Relaxed structures: amorphous SiO2/HfO2 with an oxide layer of 50% Pr and 50% Ta

Each slab has the added oxide between SiO2 below and HfO2 above. Learned potentials melted, quenched and relaxed it. DFT then relaxed only its middle, for up to 12 steps.

A slab (Hf24O112Pr4Si24Ta4), relaxed in r2SCAN:
168
Lattice="10.5 0 0 0 10.5 0 0 0 30" pbc="T T F"
O 4.05 3.231 5.422
O 6.595 4.036 5.495
O 1.349 4.02 5.675
O 7.47 6.649 5.685
O 6.12 1.372 5.832
O 5.039 7.69 5.84
O 3.249 5.728 5.905
Si 5.555 2.891 6.007
O 6.96 9.418 6.042
O 9.084 4.483 6.093
Si 2.902 4.169 6.155
Si 7.578 5.099 6.259
Si 6.583 7.89 6.321
O 8.576 0.774 6.513
Si 0.034 3.964 6.659
Si 3.808 7.034 6.669
Si 7.029 0.372 6.768
O 2.605 8.134 6.779
O 0.008 2.388 7.047
O 0.534 10.145 7.011
Si 9.966 0.881 7.323
O 5.448 2.96 7.613
O 2.979 3.756 7.746
Si 1.488 8.949 7.665
O 6.995 5.216 7.794
O 0.316 5.029 7.85
O 6.71 7.757 7.946
O 4.504 6.445 8.043
O 0.514 7.755 8.22
O 6.599 0.377 8.392
Si 6.077 6.374 8.513
Si 4.164 3.02 8.57
O 2.411 9.719 8.75
O 9.461 0.794 8.853
Si 0.559 6.25 8.861
O 3.743 1.508 8.978
Si 2.703 0.509 9.716
O 9.672 6.268 9.782
O 1.342 1.382 9.931
O 4.463 3.898 9.879
O 1.778 6.056 9.905
Si 6.852 10.364 9.893
O 6.234 6.216 10.089
Si 10.282 1.102 10.24
O 8.026 9.275 10.23
O 5.51 9.63 10.433
O 7.376 3.786 10.474
O 7.167 1.196 10.733
O 9.538 2.329 10.972
Si 6.793 5.132 11.147
O 3.246 0.01 11.175
O 10.26 10.276 11.173
Si 7.939 2.497 11.314
Si 9.473 6.335 11.385
Si 4.215 3.889 11.475
Si 1.752 5.731 11.512
Si 9.009 9.323 11.52
Si 4.594 9.813 11.75
O 2.766 4.53 11.796
O 8.04 5.811 11.936
O 9.576 7.871 11.923
O 0.213 5.466 11.993
O 5.501 4.783 12.106
O 4.337 2.506 12.201
O 2.216 6.987 12.388
O 4.266 8.445 12.526
O 8.237 9.993 12.787
O 5.575 0.068 12.866
O 7.634 2.675 12.863
Si 3.344 7.466 13.437
Si 6.896 10.035 13.664
Pr 5.683 2.73 13.985
O 6.708 8.511 14.235
O 4.1 6.373 14.354
O 3.499 1.246 14.579
O 0.767 3.155 14.731
O 2.616 8.239 14.689
O 6.92 0.579 14.937
O 0.798 0.011 15.127
Ta 1.714 1.601 15.1
O 8.83 6.601 15.818
O 8.895 9.281 15.826
O 7.347 3.779 15.896
Ta 7.361 7.785 15.859
Pr 0.587 8.352 15.931
Pr 9.731 4.165 16.144
O 5.799 6.914 16.349
Hf 3.646 7.133 16.251
O 9.342 1.842 16.384
O 4.956 2.78 16.405
Pr 4.47 0.432 16.543
Ta 8.246 0.436 16.585
O 1.934 6.131 16.595
O 2.243 1.84 16.854
O 2.934 9.025 17.027
O 6.75 9.284 17.055
Ta 6.456 3.211 17.402
O 6.729 1.284 17.528
O 0.54 3.914 18.252
O 5.66 4.689 18.34
O 8.82 10.479 18.421
O 8.274 4.149 18.457
O 3.54 7 18.455
O 0.853 7.741 18.458
O 0.93 0.45 18.683
O 3.541 0.586 18.722
O 3.098 4.024 18.686
Hf 1.9 5.694 18.651
O 8.559 7.404 18.691
Hf 1.96 2.299 18.835
O 6.089 7.509 18.996
Hf 7.343 9.098 19.039
Hf 2.094 9.352 18.957
Hf 7.189 5.822 19.186
O 5.699 2.467 19.689
Hf 9.697 3.878 20.04
Hf 4.53 4.09 20.136
O 0.456 5.715 20.098
O 5.87 9.762 20.118
Hf 9.918 0.525 20.162
Hf 4.518 7.358 20.202
Hf 10.019 7.536 20.15
Hf 4.751 0.843 20.273
O 0.544 2.317 20.286
O 0.581 9.252 20.471
O 8.598 2.179 20.602
O 3.239 2.322 20.648
O 5.769 5.665 20.644
O 3.171 5.773 20.613
O 3.309 9.073 20.556
O 8.513 5.653 20.673
O 8.562 9.222 20.666
O 4.423 0.486 22.298
O 9.671 0.487 22.291
O 4.42 3.982 22.299
O 9.67 3.984 22.293
O 4.418 7.48 22.292
O 9.667 7.482 22.287
O 1.893 0.485 22.492
O 7.14 0.481 22.489
O 1.89 3.983 22.493
O 7.139 3.981 22.491
O 1.887 7.483 22.481
O 7.138 7.482 22.481
Hf 3.007 2.235 22.783
Hf 8.256 2.232 22.776
Hf 3.004 5.735 22.776
Hf 8.254 5.732 22.77
Hf 3.004 9.232 22.774
Hf 8.254 9.232 22.768
Hf 0.417 0.482 23.879
Hf 5.668 0.479 23.883
Hf 0.415 3.983 23.881
Hf 5.668 3.981 23.884
Hf 0.415 7.482 23.873
Hf 5.667 7.48 23.876
O 9.617 5.738 24.249
O 4.37 9.231 24.248
O 9.619 9.233 24.244
O 1.561 2.233 24.306
O 4.37 2.235 24.262
O 6.812 2.229 24.302
O 9.618 2.235 24.253
O 1.56 5.735 24.3
O 4.368 5.735 24.254
O 6.812 5.733 24.298
O 1.562 9.23 24.298
O 6.813 9.228 24.298

A slab (Hf24O112Pr4Si24Ta4), relaxed in r2SCAN:
168
Lattice="10.5 0 0 0 10.5 0 0 0 30" pbc="T T F"
O 5.556 5.339 5.463
O 2.915 6.08 5.49
O 3.831 10.454 5.502
O 4.749 7.971 5.583
O 6.627 9.704 5.606
O 1.243 9.675 5.737
O 7.293 3.114 6.015
Si 4.431 6.442 5.968
O 9.223 9.119 6.005
Si 5.069 9.499 6.042
O 1.045 4.351 6.123
O 0.517 7.113 6.122
Si 2.395 0.167 6.3
O 1.891 1.73 6.355
O 9.864 2.401 6.426
Si 1.555 5.878 6.379
Si 6.113 4.17 6.461
Si 0.204 8.68 6.513
Si 7.862 9.688 6.683
Si 0.844 2.901 6.86
O 4.822 3.277 6.933
Si 8.362 2.306 6.992
O 8.015 0.734 7.171
O 4.457 6.346 7.582
O 5.171 9.845 7.641
O 6.718 4.893 7.8
O 2.683 10.059 7.787
O 7.599 8.615 7.898
O 1.917 5.953 7.96
O 0.293 8.938 8.12
Si 4.509 2.993 8.513
O 8.348 3.036 8.463
O 0.941 3.118 8.473
Si 3.371 5.82 8.645
Si 4.021 10.445 8.623
O 3.85 1.557 8.712
Si 7.117 3.914 9.044
O 3.652 4.265 9.062
O 5.886 2.918 9.363
Si 7.561 8.589 9.511
Si 0.127 8.643 9.731
O 3.54 6.773 9.906
O 6.646 7.36 10.007
O 9.065 8.423 10.04
Si 0.819 3.06 10.062
O 4.014 9.814 10.081
O 7.005 9.962 10.214
O 7.401 4.83 10.341
O 10.021 2.094 10.382
O 0.805 7.317 10.431
O 0.977 4.591 10.54
O 0.645 10.007 10.457
O 1.794 1.984 10.893
Si 0.494 0.971 11.143
Si 6.815 6.154 11.092
Si 0.966 5.971 11.386
Si 3.886 6.684 11.473
Si 6.929 0.095 11.693
O 5.287 5.871 11.667
Si 3.988 9.761 11.695
O 7.645 1.564 11.905
O 2.456 6.167 12.12
O 4.09 8.171 12.077
O 5.374 0.065 12.175
O 7.858 6.636 12.195
O 10.309 5.757 12.48
O 2.803 10.381 12.536
O 10.266 0.798 12.586
O 7.914 9.936 12.859
Si 8.716 0.938 13.032
Si 9.139 6.632 13.255
O 9.888 8.046 13.512
Pr 1.918 8.445 14.017
Pr 4.318 1.129 14.394
O 8.582 1.418 14.53
O 8.422 6.21 14.639
O 4.099 9.385 14.755
O 2.388 2.288 14.874
O 1.756 6.381 15.148
O 4.529 5.794 15.203
Pr 8.542 8.889 15.304
O 0.774 9.771 15.35
O 6.083 2.73 15.356
O 6.481 0.074 15.751
Pr 6.563 5.455 15.994
Ta 7.4 1.733 16.169
O 6.603 7.809 16.168
Ta 3.031 5.923 16.348
Hf 5.134 9.076 16.4
O 8.331 3.679 16.527
O 3.705 0.909 16.716
Ta 2.44 2.494 16.67
O 0.713 3.635 16.781
O 3.41 4.049 16.841
O 3.619 7.743 16.792
O 9.164 0.466 16.969
O 9.77 8.184 17.063
Hf 0.494 9.992 17.224
Ta 9.705 3.987 17.733
O 1.476 1.301 17.97
O 7.062 1.742 18.026
O 2.18 6.153 18.21
O 5.024 6.145 18.396
O 2.159 9.25 18.492
O 4.835 9.369 18.482
O 9.844 5.723 18.551
O 4.319 2.26 18.841
O 9.702 2.48 18.808
O 7.624 9.35 18.768
Hf 3.465 0.512 18.92
Hf 3.526 7.52 18.901
Hf 8.984 7.756 18.929
Hf 8.593 0.637 19.097
O 10.102 9.562 19.074
O 7.023 4.114 19.41
O 1.858 3.914 19.675
O 7.35 7.201 19.946
Hf 5.895 2.513 19.994
Hf 0.953 5.632 20.106
Hf 5.996 5.685 20.091
Hf 6.119 9.337 20.188
Hf 0.77 2.356 20.258
O 2.014 0.608 20.396
O 7.096 0.744 20.395
O 2.13 7.449 20.432
Hf 1.116 9.222 20.357
O 4.66 0.317 20.602
O 10.112 7.561 20.588
O 4.803 7.668 20.604
O 9.884 0.781 20.723
O 4.828 4.112 20.749
O 10.142 4.133 20.756
O 0.7 2.337 22.314
O 5.95 2.337 22.312
O 0.701 5.837 22.317
O 5.951 5.839 22.314
O 0.704 9.332 22.319
O 5.952 9.335 22.315
O 3.423 2.345 22.508
O 8.673 2.336 22.506
O 3.422 5.848 22.51
O 8.674 5.84 22.51
O 3.423 9.343 22.51
O 8.675 9.337 22.51
Hf 4.538 0.593 22.796
Hf 9.789 0.588 22.797
Hf 4.538 4.096 22.796
Hf 9.788 4.088 22.797
Hf 4.541 7.594 22.799
Hf 9.792 7.589 22.802
Hf 1.953 2.343 23.898
Hf 7.201 2.336 23.897
Hf 1.953 5.844 23.902
Hf 7.203 5.838 23.899
Hf 1.956 9.341 23.903
Hf 7.204 9.337 23.899
O 0.657 0.593 24.272
O 3.099 0.595 24.321
O 5.906 0.591 24.271
O 8.348 0.587 24.321
O 0.657 4.094 24.272
O 3.099 4.095 24.322
O 5.907 4.092 24.27
O 8.348 4.086 24.32
O 0.662 7.588 24.277
O 3.105 7.596 24.329
O 5.911 7.589 24.273
O 8.353 7.589 24.327

A slab (Hf24O112Pr4Si24Ta4), relaxed in r2SCAN:
168
Lattice="10.5 0 0 0 10.5 0 0 0 30" pbc="T T F"
O 7.792 6.409 5.485
O 9.318 0.576 5.598
O 6.5 4.325 5.638
O 5.131 6.697 5.593
O 0.735 9.336 5.622
O 4.4 3.028 5.675
O 9.634 3.344 5.769
O 7.236 1.981 5.924
O 1.735 3.892 5.86
O 2.828 7.731 5.882
O 10.344 5.91 5.976
Si 6.416 5.857 6.06
Si 5.953 2.95 6.24
O 9.013 8.357 6.238
Si 8.843 1.992 6.259
Si 9.833 9.723 6.335
Si 0.259 4.372 6.379
Si 9.035 6.769 6.44
Si 2.049 9.017 6.48
Si 3.193 3.701 6.588
O 2.794 10.474 6.587
Si 3.943 6.858 6.695
O 3.531 5.275 7.069
O 3.059 2.506 7.71
O 6.294 5.914 7.689
O 9.304 1.963 7.828
O 5.747 2.725 7.829
Si 2.815 0.906 7.94
O 4.352 7.884 7.932
O 9.842 10.011 7.935
O 0.318 4.396 8.007
O 8.743 6.346 8.013
O 1.593 8.544 7.963
O 1.346 0.961 8.631
Si 10.226 0.905 8.662
O 3.918 0.04 8.825
Si 7.461 5.685 8.791
O 7.516 4.09 9.108
Si 4.241 8.951 9.187
Si 6.252 3.092 9.321
Si 0.576 5.022 9.446
O 1.111 6.54 9.466
Si 1.486 8.107 9.519
O 5.662 8.944 9.957
O 2.985 8.4 10.102
O 9.737 0.777 10.175
O 6.769 1.82 10.195
O 5.06 3.798 10.173
O 7.229 6.452 10.177
O 1.528 4.092 10.444
O 9.774 4.758 10.428
O 0.384 8.878 10.451
O 8.248 9.237 10.889
Si 9.729 9.876 11.01
Si 6.648 9.118 11.242
Si 0.306 4.093 11.548
Si 6.621 1.527 11.797
Si 4.96 3.986 11.812
Si 7.038 6.328 11.788
O 6.199 10.479 11.997
O 10.443 2.68 12.202
O 6.016 5.173 12.176
O 6.494 7.813 12.2
O 5.552 2.563 12.42
O 3.578 4.377 12.451
O 8.402 5.957 12.544
O 10.057 10.48 12.517
O 8.024 1.735 12.597
O 0.479 5.305 12.642
Si 9.585 1.517 12.945
Si 9.72 6.056 13.442
O 10.117 7.55 13.792
Pr 2.687 5.69 14.06
O 2.736 8.267 14.152
O 9.797 1.638 14.542
O 1.538 3.678 14.627
O 9.632 5.131 14.806
Pr 0.778 9.07 15.059
O 4.822 10.022 15.135
O 4.451 6.57 15.261
O 8.03 9.75 15.253
O 1.739 0.8 15.444
Ta 4.036 8.362 15.522
Ta 0.868 2.438 15.728
O 1.161 6.678 15.839
O 8.054 6.727 15.945
Pr 7.888 1.39 16.308
Ta 9.97 6.204 16.363
Ta 7.72 8.466 16.507
Pr 3.937 1.048 16.587
O 2.727 8.889 16.825
O 5.908 2.425 16.897
O 9.788 2.637 16.915
O 9.75 8.225 16.915
O 5.851 8.402 16.916
O 2.264 2.84 17.048
O 10.289 5.101 17.829
O 7.952 9.891 18.034
O 7.627 4.598 18.616
O 4.266 9.978 18.632
O 7.826 2.055 18.67
O 4.282 4.564 18.659
O 7.734 7.512 18.746
O 0.753 10.056 18.658
O 4.18 2.031 18.792
Hf 5.971 3.379 18.807
O 4.17 7.419 18.825
O 0.799 7.5 18.818
Hf 9.389 3.453 18.858
Hf 2.625 3.329 18.978
Hf 5.852 8.599 18.989
Hf 2.475 8.75 18.969
Hf 9.611 8.75 18.998
O 0.727 2.519 19.105
O 2.275 4.968 20.134
Hf 4.206 5.986 20.217
Hf 7.682 6.003 20.187
Hf 4.279 0.738 20.31
Hf 0.736 0.883 20.263
Hf 7.765 0.869 20.295
O 9.53 4.954 20.333
Hf 0.672 6.175 20.305
O 6.126 10.135 20.327
O 5.969 4.921 20.444
O 9.429 10.215 20.398
O 2.496 10.183 20.458
O 6.007 2.197 20.624
O 2.586 2.183 20.739
O 9.371 2.236 20.726
O 5.962 7.414 20.679
O 2.475 7.46 20.734
O 9.485 7.507 20.689
O 0.729 1.058 22.373
O 4.226 1.06 22.373
O 7.727 1.06 22.375
O 0.729 6.31 22.365
O 4.23 6.311 22.365
O 7.731 6.311 22.367
O 0.729 3.586 22.563
O 4.226 3.585 22.56
O 7.728 3.587 22.563
O 0.729 8.837 22.563
O 4.234 8.838 22.562
O 7.732 8.84 22.559
Hf 2.481 7.722 22.846
Hf 5.982 7.722 22.846
Hf 9.479 7.722 22.849
Hf 2.477 2.468 22.855
Hf 5.977 2.471 22.853
Hf 9.477 2.471 22.854
Hf 4.228 5.059 23.949
Hf 0.73 5.058 23.951
Hf 7.729 5.059 23.951
Hf 0.73 10.306 23.957
Hf 4.232 10.306 23.956
Hf 7.731 10.306 23.956
O 2.477 1.099 24.331
O 5.974 1.103 24.329
O 9.481 1.101 24.329
O 2.478 6.351 24.318
O 5.979 6.354 24.32
O 9.482 6.352 24.323
O 2.48 3.909 24.38
O 5.977 3.913 24.375
O 9.478 3.911 24.378
O 2.482 9.156 24.376
O 5.984 9.159 24.378
O 9.477 9.157 24.381

A slab (Hf24O112Pr4Si24Ta4), relaxed in r2SCAN:
168
Lattice="10.5 0 0 0 10.5 0 0 0 30" pbc="T T F"
O 3.676 7.601 5.415
O 3.082 10.198 5.548
O 5.307 5.463 5.63
O 2.122 2.226 5.711
O 2.661 4.949 5.705
O 0.123 4.007 5.906
O 5.762 9.239 5.921
Si 3.829 6.07 6.012
O 0.396 0.261 6.139
Si 4.127 9.036 6.094
O 7.866 4.524 6.163
O 7.292 7.121 6.155
O 8.358 9.813 6.218
Si 1.979 0.696 6.287
O 8.884 2.026 6.264
Si 1.704 3.715 6.268
Si 6.698 5.622 6.511
Si 9.169 3.607 6.589
Si 7.172 8.71 6.587
Si 9.377 0.523 6.717
O 3.804 6.419 7.595
O 4.008 9.13 7.71
O 2.336 0.606 7.882
O 1.901 3.538 7.87
O 6.119 5.39 8.062
O 9.402 3.874 8.174
O 7.287 8.563 8.221
O 9.405 0.626 8.344
O 8.967 6.445 8.457
Si 3.455 10.267 8.706
Si 4.685 5.792 8.786
Si 9.754 5.168 9.079
O 0.86 5.498 9.131
Si 8.414 7.812 9.132
O 4.608 0.813 9.228
Si 2.039 4.325 9.249
O 3.621 4.706 9.394
O 9.595 8.843 9.497
Si 9.653 10.441 9.743
O 0.62 0.367 10.146
O 4.916 6.714 10.113
O 2.86 9.693 10.087
O 1.79 3.259 10.45
O 6.576 1.893 10.638
O 9.374 4.875 10.589
O 7.781 7.388 10.561
Si 5.142 1.179 10.704
O 8.704 0.514 10.897
Si 1.716 10.236 11.097
O 4.165 2.304 11.332
O 5.298 10.318 11.609
Si 7.811 1.638 11.652
Si 2.614 2.543 11.652
Si 4.61 6.851 11.708
O 1.173 8.937 11.892
O 2.072 1.04 12.041
O 8.417 3.041 12.052
O 3.569 8.006 12.125
Si 9.17 4.492 12.159
Si 7.631 7.18 12.161
O 5.986 7.41 12.39
O 4.131 5.485 12.455
O 8.191 5.754 12.634
O 1.737 6.367 12.845
Si 2.091 7.954 12.811
O 2.45 3.548 12.922
O 7.355 0.834 13.005
O 8.017 8.532 12.977
Ta 6.422 9.7 13.045
O 10.426 4.308 13.091
Si 2.743 5.139 13.292
O 2.061 8.677 14.241
O 5.563 9.869 14.573
Pr 0.588 2.74 14.745
O 2.884 5.073 14.887
O 5.974 2.745 15.031
O 8.805 3.206 15.003
O 10.445 0.433 15.121
O 2.495 1.13 15.255
O 7.03 6.1 15.356
Ta 1.724 9.969 15.589
Si 7.454 2.675 15.678
O 0.489 6.574 15.879
Pr 5.292 5.06 16.079
Pr 8.947 5.557 16.218
Pr 4.827 1.015 16.316
O 7.588 1.145 16.269
Hf 9.037 10.261 16.542
O 3.265 9.536 16.62
Hf 1.918 5.688 16.702
O 7.835 8.793 16.686
O 0.614 3.913 16.78
O 3.715 6.724 16.876
O 0.451 9.346 16.946
O 3.878 3.191 17.013
O 7.296 3.726 16.955
Hf 3.838 8.249 18.2
O 1.7 7.085 18.37
O 5.481 9.809 18.361
O 5.577 2.032 18.534
O 5.762 7.27 18.455
O 2.129 2.07 18.616
O 9.14 2.241 18.561
O 2.247 4.611 18.64
O 9.116 7.356 18.569
O 9.103 10.03 18.568
O 5.48 4.57 18.692
O 9.088 4.796 18.658
Hf 7.303 8.543 18.684
Hf 0.407 3.284 18.838
Ta 3.845 3.243 18.886
Hf 0.363 8.588 18.908
O 2.199 9.527 18.93
Hf 7.326 3.285 18.95
O 3.778 7.104 20.019
Hf 5.571 0.545 20.068
Hf 2.177 0.615 20.139
Hf 9.127 0.815 20.15
Hf 2.079 5.981 20.14
Hf 5.55 6.016 20.099
Ta 9.082 6.044 20.111
O 0.383 1.825 20.339
O 7.331 1.804 20.345
O 3.891 1.876 20.299
O 7.424 7.053 20.321
O 0.245 7.07 20.447
O 7.284 9.753 20.437
O 0.333 4.568 20.5
O 7.397 4.594 20.549
O 3.819 4.579 20.568
O 0.258 9.816 20.563
O 3.941 9.904 20.648
O 2.095 0.474 22.221
O 5.595 0.477 22.216
O 9.086 0.476 22.218
O 2.097 5.725 22.226
O 5.6 5.728 22.227
O 9.089 5.726 22.229
O 2.1 3.197 22.414
O 5.596 3.2 22.42
O 9.095 3.2 22.417
O 2.099 8.447 22.417
O 5.601 8.446 22.42
O 9.097 8.446 22.417
Hf 0.348 4.313 22.706
Hf 3.848 4.313 22.708
Hf 7.346 4.316 22.711
Hf 0.347 9.561 22.703
Hf 3.85 9.56 22.701
Hf 7.348 9.562 22.701
Hf 2.097 1.724 23.804
Hf 5.596 1.722 23.804
Hf 9.094 1.726 23.803
Hf 2.099 6.976 23.809
Hf 5.6 6.975 23.814
Hf 9.097 6.977 23.813
O 0.34 0.429 24.174
O 3.85 0.426 24.174
O 7.343 0.429 24.175
O 0.348 2.869 24.227
O 3.845 2.869 24.233
O 7.346 2.871 24.233
O 0.349 5.679 24.181
O 3.848 5.679 24.183
O 7.345 5.679 24.191
O 0.348 8.122 24.232
O 3.849 8.121 24.231
O 7.351 8.124 24.236

A slab (Hf24O112Pr4Si24Ta4), relaxed in r2SCAN:
168
Lattice="10.5 0 0 0 10.5 0 0 0 30" pbc="T T F"
O 2.317 4.683 5.382
O 10.159 4.002 5.544
O 4.77 3.497 5.575
O 4.715 6.122 5.652
O 7.372 3.883 5.934
Si 3.841 4.795 5.974
O 1.594 2.268 6.155
Si 1.159 3.825 6.17
O 6.919 7.622 6.186
O 6.469 1.469 6.407
O 2.811 0.039 6.528
Si 6.066 3.047 6.458
Si 8.874 3.632 6.496
O 8.157 9.908 6.529
Si 5.41 7.195 6.662
O 4.389 8.449 6.73
O 8.982 2.022 6.789
O 9.612 7.793 6.942
Si 7.846 0.887 7.085
Si 8.081 8.376 7.07
Si 2.26 1.358 7.304
Si 3.17 9.232 7.421
O 3.602 4.779 7.573
O 1.856 8.238 7.588
O 1.033 4.197 7.757
O 8.996 4.578 7.818
O 5.712 3.369 8.03
O 3.384 2.216 8.117
Si 0.318 7.854 8.063
O 5.585 6.609 8.177
O 1.217 0.791 8.407
Si 4.162 3.597 8.516
O 7.567 8.204 8.629
O 7.768 0.681 8.67
Si 10.361 4.846 8.671
O 0.245 6.421 8.837
O 3.718 9.927 8.797
O 10.392 9.069 9.04
Si 6.402 7.308 9.376
Si 0.502 10.483 9.603
Si 6.844 0.923 9.996
O 5.586 1.945 10.031
O 4.064 3.957 10.119
O 5.047 7.875 10.137
Si 4.615 9.452 10.133
O 9.862 0.938 10.178
O 10.476 4.249 10.151
O 6.115 10.018 10.167
O 7.152 6.283 10.338
O 1.474 10.315 10.841
Si 5.147 3.07 11.109
O 7.669 1.385 11.298
O 6.393 4.021 11.413
Pr 2.542 5.816 11.368
O 3.864 9.824 11.477
O 2.051 7.899 11.644
Si 9.276 1.201 11.658
Si 7.206 5.391 11.691
Si 10.076 4.184 11.754
Si 2.335 9.449 11.894
O 8.757 5.072 11.96
O 9.793 2.665 12.157
O 4.42 2.431 12.364
O 0.861 4.722 12.566
O 9.324 0.165 12.829
O 6.558 6.149 12.922
O 3.955 5.62 13.007
O 2.087 10.032 13.377
Si 5.162 6.432 13.734
O 4.942 8.011 13.813
Si 4.575 1.979 13.993
O 5.165 0.46 14.161
Pr 7.591 0.792 14.275
O 5.771 2.931 14.537
O 3.063 2.085 14.562
Pr 1.442 3.912 14.931
Ta 1.726 0.251 15.088
O 0.525 1.747 15.067
O 5.437 5.812 15.23
O 8.436 5.541 15.298
O 8.262 2.672 15.399
Hf 4.86 9.152 15.448
O 6.901 9.513 15.604
Hf 6.981 4.201 15.743
O 0.802 9.292 15.715
O 3.365 7.401 15.924
O 3.244 10.204 16.058
O 8.966 0.137 16.16
O 0.498 6.469 16.428
O 2.909 4.559 16.523
O 8.781 7.932 16.682
Si 8.098 9.4 16.746
Hf 9.653 2.036 16.766
O 0.184 3.842 16.865
Ta 4.18 5.846 16.887
Ta 9.204 6.092 16.955
Hf 1.775 8.03 16.979
O 5.497 4.351 17.184
O 5.356 8.4 17.19
O 8.04 4.447 17.504
O 0.858 1.035 17.595
O 2.575 6.279 18.288
O 7.716 9.566 18.342
O 8.787 1.622 18.424
O 2.266 9.132 18.49
Hf 1.317 4.571 18.643
O 5.008 6.356 18.581
O 7.568 6.655 18.713
O 10.093 5.752 18.799
O 2.505 2.848 18.877
Hf 6.454 4.832 19.007
Hf 6.021 8.417 19.045
Ta 1.069 1.566 19.35
O 6.59 2.839 19.273
O 4.976 10.209 19.436
O 0.041 3.18 19.62
O 9.944 8.262 19.99
Hf 8.439 2.578 20.115
Pr 4.537 2.259 20.154
Hf 8.912 6.62 20.242
Hf 3.263 9.426 20.186
Hf 8.796 9.837 20.223
O 4.864 4.583 20.325
Hf 3.554 6.22 20.267
O 10.216 0.737 20.445
O 2.003 4.877 20.545
O 4.697 7.921 20.473
O 2.423 0.828 20.586
O 7.899 4.621 20.574
O 7.464 8.167 20.717
O 7.49 0.915 20.793
O 2.226 7.8 20.797
O 3.456 2.728 22.356
O 8.707 2.725 22.359
O 3.452 6.235 22.354
O 8.704 6.224 22.358
O 3.458 9.726 22.352
O 8.71 9.72 22.36
O 0.931 2.728 22.548
O 0.928 6.229 22.548
O 0.933 9.727 22.547
O 6.184 2.726 22.553
O 6.179 6.226 22.55
O 6.184 9.726 22.553
Hf 2.049 0.977 22.837
Hf 7.299 0.976 22.846
Hf 2.045 4.48 22.839
Hf 7.296 4.478 22.844
Hf 2.048 7.978 22.836
Hf 7.297 7.976 22.843
Hf 4.712 2.725 23.94
Hf 9.963 2.725 23.941
Hf 4.708 6.228 23.939
Hf 9.961 6.226 23.94
Hf 4.711 9.725 23.938
Hf 9.966 9.723 23.939
O 3.42 0.979 24.309
O 8.672 0.978 24.315
O 3.416 4.482 24.309
O 8.67 4.478 24.314
O 3.419 7.982 24.31
O 8.67 7.975 24.316
O 0.613 0.975 24.361
O 5.86 0.976 24.366
O 0.61 4.477 24.363
O 5.857 4.477 24.366
O 0.612 7.977 24.363
O 5.859 7.974 24.366
